Relaxed structures from a DFT study of these cases:
- the reaction Zr(HCOO)2* + F* + HCOOH(g) → Zr(HCOO)3* + HF(g) at a top Zr atom (originally bonded to already come out onto the surface, 6.4 Å from its site, and has 6 F) on fluorinated monoclinic ZrO2(-111), with 18.0 F per nm²
- the reaction Zr(HCOO)3* + F* → Zr vacancy + ZrF(HCOO)3(g) at a top Zr atom (originally bonded to already come out onto the surface, 6.4 Å from its site, and has 6 F) on fluorinated monoclinic ZrO2(-111), with 18.0 F per nm²
- the reaction Zr* + 4 F* → Zr vacancy + ZrF4(g) at a top Zr atom (originally bonded to already come out onto the surface, 6.4 Å from its site, and has 6 F) on fluorinated monoclinic ZrO2(-111), with 18.0 F per nm²
- the reaction Zr* + 4 F* + 3 HCOOH(g) → Zr vacancy + ZrF(HCOO)3(g) + 3 HF(g) at a top Zr atom (originally bonded to already come out onto the surface, 6.4 Å from its site, and has 6 F) on fluorinated monoclinic ZrO2(-111), with 18.0 F per nm²
- a top Zr atom (originally bonded to already come out onto the surface, 6.4 Å from its site, and has 6 F) carrying 2 HCOO (the surface has 2 F fewer) on fluorinated monoclinic ZrO2(-111), with 18.0 F per nm²
- a top Zr atom (originally bonded to already come out onto the surface, 6.4 Å from its site, and has 6 F) carrying 3 HCOO (the surface has 3 F fewer) on fluorinated monoclinic ZrO2(-111), with 18.0 F per nm²

They can include metastable forms and reference structures, such as a clean host or a free molecule. Learned potentials proposed many of the starting structures, and made any amorphous part.

A slab (C3F45H3O54Zr36), relaxed in r2SCAN+rVV10 with the first 48 atoms held:
141
Lattice="11.9703 0 0 -4.9808 11.1149 0 0 0 30" pbc="T T F"
F 9.416 1.998 6.005
F 3.769 5.708 6.004
F -1.879 9.416 6
F 6.556 1.361 6.582
F 0.907 5.067 6.582
F 7.224 8.771 6.582
F 2.499 2.951 6.812
F 8.819 6.657 6.812
F 3.168 10.36 6.813
F -0.054 2.424 6.918
F 6.268 6.127 6.92
F 0.618 9.832 6.919
F 1.662 0.015 7.116
F 7.983 3.722 7.116
F 2.332 7.427 7.116
F 10.669 0.321 7.457
F 5.018 4.027 7.457
F -0.633 7.733 7.457
Zr 9.733 2.516 7.792
Zr 4.082 6.221 7.793
Zr -1.568 9.925 7.79
O 4.276 0.652 7.855
O -1.375 4.358 7.854
O 4.945 8.062 7.856
Zr 6.382 0.217 8.083
Zr 0.73 3.923 8.081
Zr 7.05 7.628 8.082
Zr 3.832 2.529 8.253
Zr -1.818 6.235 8.253
Zr 4.502 9.94 8.254
F 8.421 0.907 8.529
F 2.77 4.612 8.528
F -2.88 8.319 8.529
Zr 0.496 0.382 8.725
Zr 6.815 4.087 8.724
Zr 1.165 7.793 8.724
F 1.828 2.098 8.913
F 8.149 5.802 8.914
F 2.499 9.507 8.915
O 5.924 2.207 8.965
O 0.273 5.912 8.964
O 6.593 9.617 8.966
O -0.662 2.122 9.224
O 5.658 5.827 9.225
O 0.008 9.533 9.225
O 8.57 3.279 9.473
O 2.92 6.984 9.473
O -2.73 10.69 9.473
O 3.844 2.97 10.183
O -1.797 6.677 10.197
O 4.511 10.397 10.224
O 6.647 0.175 10.503
O 1.026 3.924 10.534
O 7.335 7.664 10.551
O 0.236 0.314 10.849
O 6.547 4.03 10.808
O 0.901 7.7 10.832
Zr 5.587 1.998 11.093
Zr -0.103 5.72 11.137
Zr 6.189 9.468 11.185
O 4.256 0.452 11.294
O -1.377 4.145 11.264
O 4.913 7.879 11.266
Zr 0.397 9.759 11.304
Zr -0.281 2.364 11.414
Zr 6.07 6.078 11.367
Zr 8.599 3.522 11.468
Zr 2.979 7.245 11.509
Zr -2.691 10.976 11.535
O 9.773 1.732 11.627
O 4.106 5.432 11.627
O -1.569 9.156 11.593
Zr 2.787 3.846 11.739
Zr 8.422 0.18 11.831
Zr -2.867 7.588 11.759
O 1.761 1.91 12.147
O 7.371 1.979 12.135
O 8.144 5.59 12.065
O 2.44 9.281 12.101
O 1.692 5.646 12.358
O -3.975 9.422 12.382
O 4.482 2.885 12.615
O -1.161 6.613 12.675
O 5.108 10.35 12.767
O 6.217 6.596 13.388
O 0.459 10.12 13.408
F 9.263 3.873 13.498
O -0.214 2.714 13.6
O 3.366 7.391 13.618
O 2.712 0.034 13.66
F 6.496 4.046 13.729
O -3.192 7.495 13.923
O 2.521 3.681 13.972
F 0.814 7.502 14.036
O 2.967 11.072 14.034
F 0.125 0.183 14.061
F 5.854 1.526 14.223
Zr 7.925 5.529 14.196
Zr 2.247 9.126 14.215
Zr 1.524 1.83 14.3
Zr 4.639 3.418 14.515
F 0.082 5.142 14.533
Zr 2.16 5.734 14.59
F 6.35 8.916 14.582
Zr -1.212 7.073 14.67
Zr -3.57 9.525 14.669
Zr 5.058 10.956 14.795
O 9.528 1.767 14.932
O 4.219 5.325 14.937
Zr -0.544 10.821 14.931
Zr 5.064 7.182 15.039
O -1.544 9.094 15.097
F 3.593 1.769 15.295
Zr -1.402 3.542 15.334
O -2.282 5.503 15.27
F 4.089 9.146 15.288
F 8.136 3.667 15.572
Zr 7.484 1.644 15.657
F 6.787 6.062 15.768
F 2.529 7.383 15.824
F 0.958 9.453 15.753
F 1.827 0.124 15.861
O 0.415 2.515 16.019
F 5.846 3.084 16.119
F 1.974 4.918 16.32
F -3.812 8.615 16.335
F 5.734 0.58 16.388
F 6.156 10.831 16.376
F 8.454 0.06 16.454
O -0.291 6.886 16.561
F 5.099 7.448 16.919
O -0.572 4.727 17.105
C 0.906 2.403 17.3
O 9.942 2.78 17.341
C -0.224 5.892 17.354
O 2.074 2.332 17.521
O 7.816 2.164 17.683
H 0.102 2.378 18.038
C 8.969 2.498 18.073
H 0.18 6.105 18.351
H 9.12 2.536 19.159

A slab (C3F45H3O54Zr36), relaxed in r2SCAN+rVV10 with the first 48 atoms held:
141
Lattice="11.9703 0 0 -4.9808 11.1149 0 0 0 30" pbc="T T F"
F 9.416 1.998 6.005
F 3.769 5.708 6.004
F -1.879 9.416 6
F 6.556 1.361 6.582
F 0.907 5.067 6.582
F 7.224 8.771 6.582
F 2.499 2.951 6.812
F 8.819 6.657 6.812
F 3.168 10.36 6.813
F -0.054 2.424 6.918
F 6.268 6.127 6.92
F 0.618 9.832 6.919
F 1.662 0.015 7.116
F 7.983 3.722 7.116
F 2.332 7.427 7.116
F 10.669 0.321 7.457
F 5.018 4.027 7.457
F -0.633 7.733 7.457
Zr 9.733 2.516 7.792
Zr 4.082 6.221 7.793
Zr -1.568 9.925 7.79
O 4.276 0.652 7.855
O -1.375 4.358 7.854
O 4.945 8.062 7.856
Zr 6.382 0.217 8.083
Zr 0.73 3.923 8.081
Zr 7.05 7.628 8.082
Zr 3.832 2.529 8.253
Zr -1.818 6.235 8.253
Zr 4.502 9.94 8.254
F 8.421 0.907 8.529
F 2.77 4.612 8.528
F -2.88 8.319 8.529
Zr 0.496 0.382 8.725
Zr 6.815 4.087 8.724
Zr 1.165 7.793 8.724
F 1.828 2.098 8.913
F 8.149 5.802 8.914
F 2.499 9.507 8.915
O 5.924 2.207 8.965
O 0.273 5.912 8.964
O 6.593 9.617 8.966
O -0.662 2.122 9.224
O 5.658 5.827 9.225
O 0.008 9.533 9.225
O 8.57 3.279 9.473
O 2.92 6.984 9.473
O -2.73 10.69 9.473
O 3.843 2.966 10.199
O -1.815 6.596 10.232
O 4.526 10.393 10.185
O 6.61 0.235 10.501
O 0.986 3.947 10.532
O 7.363 7.641 10.563
O 0.236 0.267 10.806
O 6.546 4.026 10.828
O 0.9 7.703 10.842
Zr 5.516 2.032 11.158
Zr -0.103 5.716 11.159
O 4.913 7.878 11.231
Zr 6.223 9.433 11.158
Zr -0.306 2.281 11.338
O 4.215 0.467 11.368
Zr 6.058 6.086 11.374
Zr 0.369 9.777 11.352
O 9.682 1.732 11.493
Zr 8.587 3.527 11.47
O -1.351 4.092 11.546
Zr 2.975 7.271 11.503
O 4.081 5.469 11.586
O -1.596 9.151 11.577
Zr -2.723 10.966 11.578
Zr 8.398 0.182 11.708
Zr 2.776 3.865 11.755
Zr -2.847 7.564 11.809
O 2.466 9.343 12.016
O 1.744 1.965 12.075
O 8.17 5.563 12.094
O 7.296 1.994 12.291
O 1.681 5.698 12.419
O -3.986 9.392 12.415
O 4.455 2.95 12.712
O -1.055 6.63 12.721
O 5.105 10.305 12.667
O -0.35 1.309 13.314
O 6.252 6.634 13.357
O 0.492 10.116 13.397
F 8.732 3.627 13.59
O 3.312 7.517 13.629
O 2.479 0.048 13.746
O 8.115 0.149 13.898
O 2.329 3.699 13.862
O -3.153 7.399 13.949
F 6.449 3.903 14.015
Zr 2.263 9.325 14.114
Zr 1.357 1.806 14.236
Zr 7.899 5.542 14.212
F 0.931 7.581 14.252
F 5.592 1.328 14.357
Zr 10.286 0.106 14.497
F -0.22 3.455 14.618
O 4.318 5.418 14.564
Zr 2.278 5.752 14.56
F 6.371 8.952 14.562
Zr 4.418 3.446 14.716
Zr 7.552 2.045 14.802
Zr -1.095 6.973 14.751
O -1.404 8.942 14.834
Zr -3.45 9.368 14.75
O 9.622 1.918 15.005
O -2.189 5.302 15.04
Zr 5.042 7.315 15.036
F 4.091 9.35 15.198
Zr -0.649 10.831 15.177
F -4.652 11.077 15.201
F 3.36 1.754 15.305
F 0.444 5.635 15.497
F 6.714 6.048 15.754
F 1.156 9.702 15.772
F 8.161 3.694 16.003
F 2.926 7.065 15.996
F 5.74 3.001 16.133
Zr -1.61 3.6 16.125
F 2.883 4.296 16.114
F -2.468 10.601 16.202
O 1.021 2.021 16.335
F 7.464 0.983 16.369
F 8.143 8.398 16.359
O 5.227 11.108 16.685
F 4.821 0.337 16.9
O -1.338 7.034 16.913
F 5.283 7.707 16.874
C 1.056 2.896 17.247
O 0.15 3.744 17.399
C 9.928 0.792 17.608
O 10.043 2.051 17.577
O -2.08 5.05 17.659
C -1.881 6.287 17.769
H 1.892 2.885 17.953
H 9.566 0.36 18.548
H -2.214 6.757 18.702

A slab (C3F45H3O54Zr36), relaxed in r2SCAN+rVV10 with the first 48 atoms held:
141
Lattice="11.9703 0 0 -4.9808 11.1149 0 0 0 30" pbc="T T F"
F 9.416 1.998 6.005
F 3.769 5.708 6.004
F -1.879 9.416 6
F 6.556 1.361 6.582
F 0.907 5.067 6.582
F 7.224 8.771 6.582
F 2.499 2.951 6.812
F 8.819 6.657 6.812
F 3.168 10.36 6.813
F -0.054 2.424 6.918
F 6.268 6.127 6.92
F 0.618 9.832 6.919
F 1.662 0.015 7.116
F 7.983 3.722 7.116
F 2.332 7.427 7.116
F 10.669 0.321 7.457
F 5.018 4.027 7.457
F -0.633 7.733 7.457
Zr 9.733 2.516 7.792
Zr 4.082 6.221 7.793
Zr -1.568 9.925 7.79
O 4.276 0.652 7.855
O -1.375 4.358 7.854
O 4.945 8.062 7.856
Zr 6.382 0.217 8.083
Zr 0.73 3.923 8.081
Zr 7.05 7.628 8.082
Zr 3.832 2.529 8.253
Zr -1.818 6.235 8.253
Zr 4.502 9.94 8.254
F 8.421 0.907 8.529
F 2.77 4.612 8.528
F -2.88 8.319 8.529
Zr 0.496 0.382 8.725
Zr 6.815 4.087 8.724
Zr 1.165 7.793 8.724
F 1.828 2.098 8.913
F 8.149 5.802 8.914
F 2.499 9.507 8.915
O 5.924 2.207 8.965
O 0.273 5.912 8.964
O 6.593 9.617 8.966
O -0.662 2.122 9.224
O 5.658 5.827 9.225
O 0.008 9.533 9.225
O 8.57 3.279 9.473
O 2.92 6.984 9.473
O -2.73 10.69 9.473
O 3.857 2.976 10.173
O -1.801 6.678 10.196
O 4.508 10.386 10.241
O 6.65 0.175 10.521
O 1.02 3.935 10.508
O 7.338 7.666 10.568
O 0.233 0.3 10.849
O 6.543 4.021 10.807
O 0.903 7.71 10.834
Zr 5.59 1.991 11.096
Zr -0.102 5.721 11.121
Zr 6.19 9.475 11.208
O 4.247 0.446 11.29
O -1.38 4.144 11.253
O 4.915 7.886 11.287
Zr 0.393 9.764 11.332
Zr -0.293 2.366 11.372
Zr 6.074 6.076 11.371
Zr 8.595 3.515 11.47
Zr 2.976 7.262 11.512
Zr -2.688 10.958 11.534
O 9.761 1.729 11.598
O 4.109 5.442 11.622
O -1.579 9.146 11.591
Zr 2.792 3.868 11.696
Zr -2.872 7.573 11.772
Zr 8.429 0.183 11.86
O 1.757 1.921 12.076
O 8.144 5.567 12.068
O 2.438 9.292 12.124
O 7.364 1.975 12.163
O 1.691 5.662 12.335
O -3.969 9.418 12.42
O 4.451 2.857 12.602
O -1.168 6.579 12.664
O 5.154 10.396 12.81
O 6.221 6.589 13.381
O 0.43 10.129 13.431
F 9.268 3.825 13.502
O -0.239 2.659 13.552
O 3.345 7.397 13.628
O 2.671 0.09 13.682
F 6.436 4.05 13.675
O 2.505 3.711 13.893
O -3.208 7.427 13.931
F 0.803 7.487 14.021
O 2.963 11.083 14.057
Zr 1.519 1.887 14.181
Zr 7.909 5.476 14.201
Zr 2.198 9.143 14.23
F 0.213 0.142 14.334
F 5.761 1.487 14.259
Zr 4.608 3.418 14.496
F 0.096 5.093 14.506
Zr 2.163 5.746 14.569
F 6.367 8.89 14.615
Zr -1.208 6.989 14.655
Zr -3.519 9.444 14.707
O 4.218 5.329 14.89
O -1.495 8.988 14.923
Zr 5.065 10.932 14.872
O 9.546 1.742 15.047
Zr 5.066 7.181 15.021
Zr -0.626 10.816 15.008
O -2.294 5.424 15.299
F 4.066 9.123 15.282
F 3.463 1.866 15.375
Zr -1.377 3.511 15.369
F 8.007 3.612 15.49
Zr 7.435 1.604 15.674
F 6.771 6.034 15.762
F 2.472 7.359 15.837
F 0.918 9.468 15.782
O 0.469 2.411 15.988
F 5.767 3.069 16.126
F -2.608 10.88 16.068
F 2.075 4.8 16.264
F -3.765 8.492 16.344
F 5.656 0.587 16.443
F 8.38 0.01 16.475
O -0.261 6.853 16.537
F 6.081 10.687 16.483
F 5.06 7.394 16.908
O -0.415 4.683 17.066
C 0.936 2.233 17.288
O 9.82 3.038 17.328
C -0.125 5.858 17.324
H 2 2.487 17.362
O 7.799 2.148 17.673
C 8.901 2.627 18.064
O 0.255 1.85 18.175
H 0.295 6.084 18.312
H 9.052 2.688 19.148

A slab (C3F45H3O54Zr36), relaxed in r2SCAN+rVV10 with the first 48 atoms held:
141
Lattice="11.9703 0 0 -4.9808 11.1149 0 0 0 30" pbc="T T F"
F 9.416 1.998 6.005
F 3.769 5.708 6.004
F -1.879 9.416 6
F 6.556 1.361 6.582
F 0.907 5.067 6.582
F 7.224 8.771 6.582
F 2.499 2.951 6.812
F 8.819 6.657 6.812
F 3.168 10.36 6.813
F -0.054 2.424 6.918
F 6.268 6.127 6.92
F 0.618 9.832 6.919
F 1.662 0.015 7.116
F 7.983 3.722 7.116
F 2.332 7.427 7.116
F 10.669 0.321 7.457
F 5.018 4.027 7.457
F -0.633 7.733 7.457
Zr 9.733 2.516 7.792
Zr 4.082 6.221 7.793
Zr -1.568 9.925 7.79
O 4.276 0.652 7.855
O -1.375 4.358 7.854
O 4.945 8.062 7.856
Zr 6.382 0.217 8.083
Zr 0.73 3.923 8.081
Zr 7.05 7.628 8.082
Zr 3.832 2.529 8.253
Zr -1.818 6.235 8.253
Zr 4.502 9.94 8.254
F 8.421 0.907 8.529
F 2.77 4.612 8.528
F -2.88 8.319 8.529
Zr 0.496 0.382 8.725
Zr 6.815 4.087 8.724
Zr 1.165 7.793 8.724
F 1.828 2.098 8.913
F 8.149 5.802 8.914
F 2.499 9.507 8.915
O 5.924 2.207 8.965
O 0.273 5.912 8.964
O 6.593 9.617 8.966
O -0.662 2.122 9.224
O 5.658 5.827 9.225
O 0.008 9.533 9.225
O 8.57 3.279 9.473
O 2.92 6.984 9.473
O -2.73 10.69 9.473
O 3.837 2.973 10.223
O -1.814 6.641 10.197
O 4.529 10.398 10.184
O 6.638 0.255 10.508
O 0.99 3.871 10.545
O 7.37 7.627 10.54
O 0.241 0.309 10.85
O 6.56 4.009 10.829
O 0.883 7.713 10.819
Zr 5.536 2.034 11.144
Zr -0.069 5.723 11.135
Zr 6.219 9.413 11.125
O 4.941 7.853 11.211
O 4.239 0.473 11.345
Zr 0.387 9.763 11.313
Zr -0.277 2.367 11.4
O -1.398 4.145 11.388
Zr 6.072 6.072 11.372
Zr 8.611 3.525 11.463
Zr 2.967 7.229 11.535
Zr -2.7 10.95 11.534
O 9.736 1.733 11.575
O 4.136 5.434 11.63
O -1.598 9.15 11.55
Zr 8.414 0.159 11.724
Zr 2.787 3.904 11.829
Zr -2.83 7.55 11.77
O 2.434 9.322 11.985
O 8.163 5.549 12.129
O 1.767 1.898 12.174
O 1.714 5.661 12.194
O 7.34 1.986 12.346
O -4.004 9.366 12.38
O 4.509 2.946 12.732
O -1.103 6.639 12.66
O 5.109 10.292 12.652
O 6.194 6.53 13.407
O 0.419 9.995 13.373
O -0.225 2.743 13.603
F 8.923 3.635 13.64
O 3.507 7.66 13.575
O -2.366 11.058 13.675
O -3.19 7.457 13.948
O 3.038 11.09 13.876
F 0.029 0.158 13.985
F 6.565 3.891 14.032
F 0.876 7.527 14.042
O 2.468 3.66 14.067
Zr 2.178 9.135 14.109
F 5.678 1.257 14.316
Zr 1.5 1.763 14.254
Zr 7.951 5.581 14.254
F 6.221 8.946 14.627
Zr -3.594 9.48 14.616
Zr 5.012 10.814 14.608
O 9.704 1.654 14.73
Zr 4.576 3.347 14.706
Zr -1.081 7.066 14.691
Zr 7.648 1.959 14.758
F 0.311 5.128 14.779
O 4.194 5.275 14.959
O -2.119 5.382 15.046
Zr 4.931 7.148 14.991
Zr -0.631 10.76 15.034
O -1.616 9.032 15.078
F 3.464 1.655 15.238
Zr -1.287 3.44 15.344
F 3.86 9.291 15.478
Zr 2.161 5.057 15.691
F 1.523 0.208 15.816
F 6.769 6.05 15.783
F 1.129 9.736 15.755
F 0.791 2.893 15.908
F 2.596 6.984 15.904
O 8.463 3.508 16.033
F 5.972 2.809 16.094
F 7.703 0.826 16.316
F 8.026 8.719 16.332
F -0.199 7.102 16.424
O 5.812 11.021 16.546
F 3.324 3.672 16.573
F 5.032 7.49 16.865
F -0.624 11.107 16.905
O 10.651 2.07 17.133
O -0.889 4.517 17.195
C 10.733 0.852 17.388
C 8.153 3.688 17.376
O 1.249 5.061 17.545
H 7.85 2.747 17.851
O 8.228 4.747 17.902
C 0.024 4.995 17.886
H 10.762 0.559 18.444
H -0.227 5.385 18.877

A slab (C3F45H3O54Zr36), relaxed in r2SCAN+rVV10 with the first 48 atoms held:
141
Lattice="11.9703 0 0 -4.9808 11.1149 0 0 0 30" pbc="T T F"
F 9.416 1.998 6.005
F 3.769 5.708 6.004
F -1.879 9.416 6
F 6.556 1.361 6.582
F 0.907 5.067 6.582
F 7.224 8.771 6.582
F 2.499 2.951 6.812
F 8.819 6.657 6.812
F 3.168 10.36 6.813
F -0.054 2.424 6.918
F 6.268 6.127 6.92
F 0.618 9.832 6.919
F 1.662 0.015 7.116
F 7.983 3.722 7.116
F 2.332 7.427 7.116
F 10.669 0.321 7.457
F 5.018 4.027 7.457
F -0.633 7.733 7.457
Zr 9.733 2.516 7.792
Zr 4.082 6.221 7.793
Zr -1.568 9.925 7.79
O 4.276 0.652 7.855
O -1.375 4.358 7.854
O 4.945 8.062 7.856
Zr 6.382 0.217 8.083
Zr 0.73 3.923 8.081
Zr 7.05 7.628 8.082
Zr 3.832 2.529 8.253
Zr -1.818 6.235 8.253
Zr 4.502 9.94 8.254
F 8.421 0.907 8.529
F 2.77 4.612 8.528
F -2.88 8.319 8.529
Zr 0.496 0.382 8.725
Zr 6.815 4.087 8.724
Zr 1.165 7.793 8.724
F 1.828 2.098 8.913
F 8.149 5.802 8.914
F 2.499 9.507 8.915
O 5.924 2.207 8.965
O 0.273 5.912 8.964
O 6.593 9.617 8.966
O -0.662 2.122 9.224
O 5.658 5.827 9.225
O 0.008 9.533 9.225
O 8.57 3.279 9.473
O 2.92 6.984 9.473
O -2.73 10.69 9.473
O 3.839 2.952 10.205
O -1.804 6.658 10.207
O 4.535 10.416 10.189
O 6.666 0.234 10.531
O 1.01 3.941 10.552
O 7.34 7.637 10.556
O 0.231 0.307 10.824
O 6.553 4.011 10.819
O 0.901 7.705 10.846
Zr 5.548 2.029 11.135
Zr 6.222 9.432 11.146
Zr -0.116 5.746 11.178
O 4.91 7.867 11.233
O 4.253 0.463 11.314
Zr -0.258 2.354 11.296
O -1.403 4.151 11.319
Zr 6.038 6.076 11.347
Zr 0.405 9.776 11.346
Zr 8.618 3.551 11.484
Zr 2.97 7.251 11.519
Zr -2.684 10.974 11.54
O 9.764 1.747 11.649
O 4.071 5.437 11.578
O -1.56 9.162 11.59
Zr 8.452 0.151 11.767
Zr 2.797 3.852 11.808
Zr -2.837 7.58 11.794
O 1.77 1.895 12.103
O 8.1 5.572 12.094
O 2.483 9.311 12.052
O 7.348 2.003 12.316
O -3.959 9.409 12.344
O 1.67 5.676 12.398
O 4.529 2.932 12.687
O -1.171 6.614 12.713
O 5.108 10.243 12.666
F -0.168 2.795 13.355
O 6.044 6.472 13.398
O 0.522 10.134 13.392
O 3.289 7.422 13.635
O 2.697 0.066 13.727
F 8.875 3.729 13.689
O -3.26 7.471 13.906
O 8.103 0.051 13.967
O 2.456 3.732 13.951
O 0.14 0.208 14.063
F 0.78 7.607 14.122
Zr 7.706 5.576 14.179
Zr 2.207 9.212 14.171
Zr 1.456 1.733 14.262
O 6.551 3.893 14.443
Zr 7.582 2.066 14.594
F 0.05 5.298 14.648
Zr 2.052 5.746 14.595
F 6.29 8.858 14.591
Zr -3.559 9.513 14.601
O 5.68 1.462 14.746
Zr 4.583 3.385 14.703
Zr 5.259 10.903 14.652
F 9.762 1.735 14.84
Zr -1.258 7.047 14.801
O -1.534 9.069 14.916
O 4.088 5.35 15.051
Zr -0.569 10.938 15.052
Zr 4.893 7.199 15.177
F 4.013 9.259 15.329
F 3.286 1.852 15.408
F 9.377 5.582 15.463
F 6.724 6.298 15.815
F 1.211 9.901 15.797
F 0.594 2.628 15.854
F 2.546 7.32 15.878
O 1.637 0.116 16.061
F -3.795 8.622 16.301
F 7.83 2.228 16.482
F 1.807 4.82 16.492
F -0.365 7.15 16.484
F 5.843 10.756 16.478
O 5.026 3.363 16.81
F 4.922 7.476 17.047
F -0.74 11.066 16.96
C 1.528 0.162 17.341
O -0.746 4.482 17.422
Zr 1.084 3.346 17.846
C -1.463 3.522 17.83
H 9.414 3.593 17.817
C 4.433 3.258 17.909
H -3.454 10.317 17.862
O 1.435 1.211 17.992
O 3.192 3.166 18.045
O -0.897 2.468 18.244
H 5.049 3.242 18.816
F 1.051 4.09 19.579

A slab (C3F45H3O54Zr36), relaxed in r2SCAN+rVV10 with the first 48 atoms held:
141
Lattice="11.9703 0 0 -4.9808 11.1149 0 0 0 30" pbc="T T F"
F 9.416 1.998 6.005
F 3.769 5.708 6.004
F -1.879 9.416 6
F 6.556 1.361 6.582
F 0.907 5.067 6.582
F 7.224 8.771 6.582
F 2.499 2.951 6.812
F 8.819 6.657 6.812
F 3.168 10.36 6.813
F -0.054 2.424 6.918
F 6.268 6.127 6.92
F 0.618 9.832 6.919
F 1.662 0.015 7.116
F 7.983 3.722 7.116
F 2.332 7.427 7.116
F 10.669 0.321 7.457
F 5.018 4.027 7.457
F -0.633 7.733 7.457
Zr 9.733 2.516 7.792
Zr 4.082 6.221 7.793
Zr -1.568 9.925 7.79
O 4.276 0.652 7.855
O -1.375 4.358 7.854
O 4.945 8.062 7.856
Zr 6.382 0.217 8.083
Zr 0.73 3.923 8.081
Zr 7.05 7.628 8.082
Zr 3.832 2.529 8.253
Zr -1.818 6.235 8.253
Zr 4.502 9.94 8.254
F 8.421 0.907 8.529
F 2.77 4.612 8.528
F -2.88 8.319 8.529
Zr 0.496 0.382 8.725
Zr 6.815 4.087 8.724
Zr 1.165 7.793 8.724
F 1.828 2.098 8.913
F 8.149 5.802 8.914
F 2.499 9.507 8.915
O 5.924 2.207 8.965
O 0.273 5.912 8.964
O 6.593 9.617 8.966
O -0.662 2.122 9.224
O 5.658 5.827 9.225
O 0.008 9.533 9.225
O 8.57 3.279 9.473
O 2.92 6.984 9.473
O -2.73 10.69 9.473
O 3.837 2.951 10.209
O -1.804 6.655 10.202
O 4.532 10.414 10.19
O 6.662 0.234 10.535
O 1.009 3.936 10.551
O 7.341 7.634 10.552
O 0.234 0.311 10.826
O 6.553 4.01 10.818
O 0.898 7.706 10.842
Zr 5.545 2.032 11.144
Zr 6.221 9.434 11.143
Zr -0.114 5.739 11.17
O 4.915 7.866 11.237
O 4.251 0.467 11.323
Zr -0.256 2.354 11.305
O -1.403 4.145 11.321
Zr 6.039 6.071 11.34
Zr 0.405 9.775 11.354
Zr 8.617 3.544 11.484
Zr 2.969 7.255 11.51
Zr -2.686 10.982 11.544
O 4.072 5.441 11.571
O -1.561 9.162 11.595
O 9.764 1.743 11.654
Zr 8.444 0.149 11.771
Zr 2.801 3.852 11.816
Zr -2.837 7.577 11.782
O 1.771 1.905 12.119
O 8.1 5.564 12.096
O 2.483 9.306 12.058
O 7.343 2.004 12.321
O -3.961 9.409 12.34
O 1.673 5.676 12.377
O 4.539 2.963 12.699
O -1.183 6.594 12.699
O 5.11 10.245 12.664
F -0.163 2.808 13.376
O 6.052 6.445 13.396
O 0.526 10.144 13.394
O 3.309 7.41 13.623
O 2.683 0.057 13.725
F 8.855 3.722 13.69
O -3.251 7.464 13.892
O 8.103 0.047 13.962
O 2.458 3.757 13.976
F 0.755 7.618 14.036
O 0.134 0.226 14.061
Zr 7.725 5.565 14.185
Zr 2.201 9.208 14.188
Zr 1.445 1.742 14.294
Zr 7.573 2.053 14.624
O 6.564 3.901 14.562
F 0.07 5.305 14.634
Zr 2.069 5.782 14.565
F 6.31 8.868 14.567
Zr -3.545 9.509 14.578
Zr 5.254 10.921 14.639
O 5.659 1.475 14.713
Zr 4.578 3.396 14.73
F 9.761 1.749 14.831
Zr -1.252 7.048 14.774
O -1.518 9.062 14.91
O 4.078 5.385 15.063
Zr 4.934 7.214 15.127
Zr -0.575 10.948 15.05
F 4.047 9.257 15.305
F 3.29 1.823 15.373
F 9.403 5.576 15.447
F 6.751 6.353 15.805
F 2.422 7.505 15.784
F 1.21 9.937 15.801
F 0.735 2.648 15.946
O 1.633 0.069 16.061
F -3.78 8.581 16.264
F 7.769 1.892 16.506
F -0.382 7.095 16.491
F 5.835 10.752 16.472
O 1.763 5.103 16.635
O 4.832 3.324 16.845
F 4.796 7.371 17.016
F -0.74 11.087 16.958
C 1.366 0.02 17.321
F -0.828 3.875 17.618
C 1.797 5.75 17.749
H 2.076 6.803 17.757
H -3.59 10.142 17.776
C 4.256 3.005 17.918
O 1.095 1.002 18.016
O 3.019 2.931 18.065
Zr 0.874 3.171 18.085
H 4.895 2.786 18.782
O 1.515 5.152 18.803
F 0.457 2.818 19.888
